Relaxed structures: Fm-3m Pb(111) on P42/mnm TiO2(100)

5 cells of Pb(111) on 4 of TiO2(100), with [1-21] along [001]; the film is strained by +4.6% and −2.7% in the plane and −0.8% along its normal. The learned potential PET-MAD placed the film on the substrate, for up to three pairs of terminations. DFT then relaxed up to 6 Å on each side of the interface, with the rest of the substrate held and the rest of the film rigid, and the same atoms of each slab alone.

The interface (O64Pb25Ti32), relaxed in r2SCAN+rVV10:
121
Lattice="-5.9148 0 0 -2.9574 -9.175 0 0 0 44.8" pbc="T T F"
O -5.917 -7.46 6.522
O -2.959 -7.46 6.522
O -5.917 -2.873 6.522
O -2.959 -2.873 6.522
Ti -7.397 -6.964 7.497
Ti -4.44 -6.964 7.497
Ti -4.44 -2.377 7.497
Ti -1.482 -2.377 7.497
O -5.912 -5.762 8.279
O -2.955 -5.762 8.279
O -5.912 -1.175 8.279
O -2.955 -1.175 8.279
O -7.393 -8.17 8.865
O -4.435 -8.17 8.865
O -4.435 -3.583 8.865
O -1.478 -3.583 8.865
Ti -5.925 -4.62 9.739
Ti -2.967 -4.62 9.739
Ti -5.925 -0.033 9.739
Ti -2.967 -0.033 9.739
O -7.394 -5.435 10.633
O -4.437 -5.435 10.633
O -4.437 -0.848 10.633
O -1.479 -0.848 10.633
O -5.914 -7.725 11.147
O -2.957 -7.725 11.147
O -5.914 -3.138 11.147
O -2.957 -3.138 11.147
Ti -7.393 -6.881 12.052
Ti -4.436 -6.881 12.052
Ti -4.436 -2.294 12.052
Ti -1.479 -2.294 12.052
O -5.915 -5.983 12.95
O -2.957 -5.983 12.95
O -5.915 -1.396 12.95
O -2.957 -1.396 12.95
O -7.393 -8.277 13.448
O -4.436 -8.277 13.448
O -4.436 -3.689 13.448
O -1.479 -3.689 13.448
Ti -5.915 -4.588 14.346
Ti -2.957 -4.588 14.346
Ti -2.957 0 14.346
Ti 0 0 14.346
O -7.394 -5.485 15.244
O -4.436 -5.485 15.244
O -4.436 -0.898 15.244
O -1.479 -0.898 15.244
O -5.915 -7.779 15.742
O -2.957 -7.779 15.742
O -5.915 -3.192 15.742
O -2.957 -3.192 15.742
Ti -7.393 -6.881 16.64
Ti -4.436 -6.881 16.64
Ti -4.436 -2.294 16.64
Ti -1.479 -2.294 16.64
O -5.915 -5.983 17.538
O -2.957 -5.983 17.538
O -5.915 -1.396 17.538
O -2.957 -1.396 17.538
O -7.393 -8.277 18.035
O -4.436 -8.277 18.035
O -4.436 -3.689 18.035
O -1.479 -3.689 18.035
Ti -5.915 -4.588 18.933
Ti -2.957 -4.588 18.933
Ti -2.957 0 18.933
Ti 0 0 18.933
O -7.394 -5.455 19.854
O -4.436 -5.456 19.857
O -4.436 -0.869 19.856
O -1.479 -0.867 19.857
O -5.913 -7.757 20.37
O -2.958 -7.757 20.37
O -5.914 -3.169 20.371
O -2.957 -3.169 20.371
Ti -7.393 -6.884 21.221
Ti -4.436 -6.888 21.221
Ti -4.436 -2.297 21.217
Ti -1.478 -2.302 21.23
O -5.915 -5.873 22.148
O -2.957 -5.873 22.148
O -5.912 -1.285 22.152
O -2.96 -1.285 22.153
O -7.393 -8.069 22.719
O -4.436 -8.066 22.734
O -4.436 -3.48 22.728
O -1.478 -3.478 22.728
Ti -5.904 -4.632 23.462
Ti -2.966 -4.631 23.462
Ti -5.913 -0.039 23.461
Ti -2.958 -0.04 23.462
O -7.392 -5.126 24.528
O -4.435 -5.143 24.515
O -1.477 -0.552 24.527
O -4.436 -0.52 24.533
Pb -1.51 -1.414 26.99
Pb -7.436 -8.8 27.097
Pb -4.468 -6.873 27.08
Pb -7.423 -5.129 27.053
Pb -4.476 -3.254 27.141
Pb -3.68 -8.784 29.798
Pb -6.618 -6.948 29.838
Pb -3.668 -5.115 29.805
Pb -6.638 -3.264 29.833
Pb -3.65 -1.426 29.811
Pb -5.827 -8.738 32.567
Pb -2.869 -6.903 32.567
Pb -5.827 -5.068 32.567
Pb -2.869 -3.233 32.567
Pb -5.827 -1.398 32.567
Pb -7.91 -8.738 35.466
Pb -4.952 -6.903 35.466
Pb -1.995 -5.068 35.466
Pb -4.952 -3.233 35.466
Pb -1.995 -1.398 35.466
Pb -4.043 -8.74 38.182
Pb -7.001 -6.905 38.182
Pb -4.043 -5.07 38.182
Pb -1.086 -3.235 38.182
Pb -4.043 -1.4 38.182

The strained slab of Fm-3m Pb(111) alone (Pb25), relaxed in r2SCAN+rVV10:
25
Lattice="-5.9148 0 0 -2.9574 -9.175 0 0 0 25.6" pbc="T T F"
Pb -7.416 -8.788 7.357
Pb -4.458 -6.953 7.357
Pb -7.416 -5.118 7.356
Pb -4.458 -3.283 7.357
Pb -1.501 -1.448 7.356
Pb -3.593 -8.781 9.993
Pb -6.55 -6.946 9.993
Pb -3.593 -5.111 9.993
Pb -6.55 -3.276 9.993
Pb -3.593 -1.44 9.993
Pb -5.761 -8.778 12.793
Pb -2.804 -6.943 12.793
Pb -5.762 -5.108 12.793
Pb -2.804 -3.273 12.793
Pb -5.761 -1.438 12.793
Pb -7.845 -8.777 15.693
Pb -4.887 -6.942 15.693
Pb -1.93 -5.107 15.693
Pb -4.887 -3.272 15.693
Pb -1.93 -1.437 15.693
Pb -3.978 -8.779 18.408
Pb -6.936 -6.944 18.408
Pb -3.978 -5.109 18.408
Pb -6.936 -3.274 18.408
Pb -3.978 -1.439 18.408
